Relaxed surfaces of Sc4Se3S2 (C2/m)

Miller indices refer to the conventional cell with roughly a = 12.6 Å, b = 3.7 Å, c = 9.3 Å, beta = 120.7°. A slab's termination, or an adsorbate's site, needn't be the most stable one. Unless it was free, the lattice is the bulk crystal's, which may come from another functional.

A (31-2) slab (8 S, 16 Sc and 12 Se atoms), relaxed in r2SCAN+rVV10:
36
Lattice="8.3243 0 0 -0.1868 8.4965 0 0 0 23.1699" pbc="T T F"
S 3.102 7.027 7.154
Se 1.604 3.401 7.44
Se 6.603 5.111 7.424
Se 8.096 8.483 7.366
S 5 1.572 7.572
Sc 2.558 0.867 7.736
Sc 7.375 2.547 7.736
Sc 0.867 5.966 7.704
Sc 5.475 7.58 7.738
S 2.459 0.9 10.204
Sc 4.85 1.688 10.178
Sc 1.743 3.375 10.25
Sc 6.503 5.051 10.183
Sc -0.101 8.492 10.168
Se 7.456 2.518 10.304
S 4.132 4.145 10.314
Se 0.826 5.951 10.269
Se 5.593 7.59 10.296
Se 4.906 1.61 12.901
S 1.601 3.417 12.856
Sc 3.99 4.186 12.92
Se 6.601 5.043 12.866
Se -0.047 8.468 12.874
Sc 7.554 2.51 12.987
Sc 0.883 5.873 12.992
S 3.273 6.662 12.966
Sc 5.647 7.566 13.002
Sc 6.682 5.014 15.434
Sc 3.175 6.694 15.434
Sc 0.07 8.478 15.432
Sc 4.865 1.596 15.466
S 0.732 5.99 15.598
Se 7.453 2.451 15.745
Se 4.128 4.161 15.73
Se 5.774 7.575 15.804
S 2.63 0.535 16.016

A (201) slab (6 S, 12 Sc and 9 Se atoms), relaxed in r2SCAN+rVV10:
27
Lattice="3.7927 0 0 1.8964 13.7187 0 0 0 25.1417" pbc="T T F"
S 1.896 10.581 7.506
Se 1.896 7.03 7.849
Sc 3.793 9.05 8.075
Se 1.896 3.407 8.74
Sc 3.793 5.353 8.789
Se 3.793 13.416 9.445
Sc 3.793 1.631 9.481
Sc 1.896 11.427 9.881
S 3.793 9.746 10.41
S 3.793 5.765 11.158
Sc 1.896 4.045 11.514
Se 3.793 2.124 12.04
Sc 1.896 0.193 12.205
Se 1.896 12.023 12.571
Sc 3.793 10.135 12.937
Se 1.896 8.204 13.102
Sc 3.793 6.283 13.628
S 1.896 4.563 13.983
S 1.896 0.582 14.732
Sc 1.896 12.62 15.261
Sc 1.896 8.697 15.661
Se 3.793 10.631 15.696
Sc 1.896 4.975 16.353
Se 3.793 6.921 16.401
Sc 1.896 1.278 17.066
Se 3.793 3.298 17.292
S 1.896 13.466 17.635

A (101) slab (8 S, 16 Sc and 12 Se atoms), relaxed in r2SCAN+rVV10:
36
Lattice="3.7927 0 0 0 19.2103 0 0 0 23.0044" pbc="T T F"
Se 1.896 5.667 7.19
Se 1.896 1.969 7.411
Se 1.896 17.446 7.366
S 1.896 9.212 7.49
S 1.896 13.849 7.551
Sc 0 15.452 7.727
Sc 0 3.857 7.827
Sc 0 7.599 7.778
Sc 0 0.103 7.855
Sc 1.896 9.592 9.947
Se 0 11.591 10.112
Sc 1.896 13.521 10.054
Sc 1.896 2.056 10.249
S 0 3.818 10.228
S 0 7.847 10.204
Sc 1.896 17.429 10.202
Se 0 15.465 10.327
Se 0 0.103 10.47
Se 1.896 5.83 12.534
Se 1.896 9.679 12.678
S 1.896 2.116 12.777
Sc 0 3.878 12.755
Sc 0 7.715 12.802
S 1.896 17.297 12.8
Se 1.896 13.553 12.892
Sc 0 11.623 12.95
Sc 0 15.552 13.058
Sc 1.896 5.83 15.149
Sc 1.896 2.077 15.177
Sc 1.896 17.545 15.226
Sc 1.896 9.692 15.277
S 0 11.295 15.453
S 0 15.932 15.514
Se 0 3.965 15.594
Se 0 7.698 15.639
Se 0 0.266 15.815

A (001) slab (4 S, 8 Sc and 6 Se atoms), relaxed in r2SCAN+rVV10:
18
Lattice="3.7927 0 0 -1.8964 6.3135 0 0 0 29.1338" pbc="T T F"
S 0 5.867 7.43
Sc 0 0.942 8.221
Se 1.896 2.839 8.833
Sc 0 4.599 9.643
Se 1.896 6.274 10.624
Sc 1.896 1.734 11.42
Se 0 3.474 12.199
Sc 1.896 5.228 13.124
S 1.896 0.562 13.692
S 1.896 4.289 15.442
Sc 0 5.936 16.01
Se 0 1.377 16.935
Sc 1.896 3.117 17.713
Se 0 4.891 18.509
Sc 0 0.252 19.49
Se 1.896 2.012 20.301
Sc 0 3.909 20.912
S 1.896 5.297 21.703
